Computed properties of MnZn4Ga8 (Immm)

This crystal was built from MnGa12 (Im-3; itself a constructed crystal) by replacing 33.3% of the Ga by Zn in an ordered pattern.

Method
Structure relaxed by r2SCAN in the program VASP. Relaxed separately: PBEsol (VASP) and the machine-learned potential MACE-MPA-0.

Computing times, on virtual CPUs of a shared AMD EPYC server
Method | k-points | One run
r2SCAN (VASP) | 6×6×6 | not given
PBEsol (VASP) | 6×6×6 | not given
MACE-MPA-0 | n/a | under 1 s on 1 CPU
PBEsol+DMFT (w2dynamics) | 6×6×6 | 9.4 min on 8 CPUs
One run is the wall time to compute the 13-atom cell from scratch, at fixed geometry with those k-points, plus any analysis of its bands, orbitals and charges, which differs between methods. DMFT's k-points and times are for primitive cells, which can have fewer atoms, and one run covers its bands and all the iterations of its loop.

r2SCAN tends to overstate a metal's moments. The formation energy's elemental references include antiferromagnetic fcc Mn. The density of states is a broadened average over interpolated bands, and can be 20% or more from the value at the Fermi level itself. The spins were started parallel, and another order may lie lower.

Properties
Formation energy (eV/atom): r2SCAN gives 0.033, PBEsol gives −0.004, MACE-MPA-0 gives −0.031
Spin moment per atom (μB): r2SCAN gives 0.23, PBEsol gives 0.14
Volume per atom (Å³): r2SCAN gives 16.10, PBEsol gives 15.55, MACE-MPA-0 gives 16.62
Bulk modulus (GPa): MACE-MPA-0 gives 50
Density of states within 0.4 eV of E_F (states/eV per atom): r2SCAN gives 0.37, PBEsol gives 0.44

It has no band gap in r2SCAN, and the states at the Fermi level are mainly Ga p and Mn d. Dynamical mean-field theory (PBEsol+DMFT in w2dynamics; U = 6 eV and J = 0.76 eV on Mn d) describes the paramagnet at 600 K. Such results depend on U and J. The paramagnet is a bad metal, in which d electrons of Mn scatter too strongly to form quasiparticles, so it has no mass enhancement. It has unscreened d moments of up to 2.2 μB.

Stability
At 0 K, MACE-MPA-0 finds no imaginary vibration at the zone centre. In r2SCAN it is unstable against its elements.

Structure
The crystal is orthorhombic, Immm (No. 71), with a = 7.253 Å, b = 7.499 Å, c = 7.698 Å. Its sites are Mn 2a (0, 0, 0); Zn 8l (0, 0.315, 0.180); Ga 8n (0.312, 0.195, 0), 8m (0.188, 0, 0.301).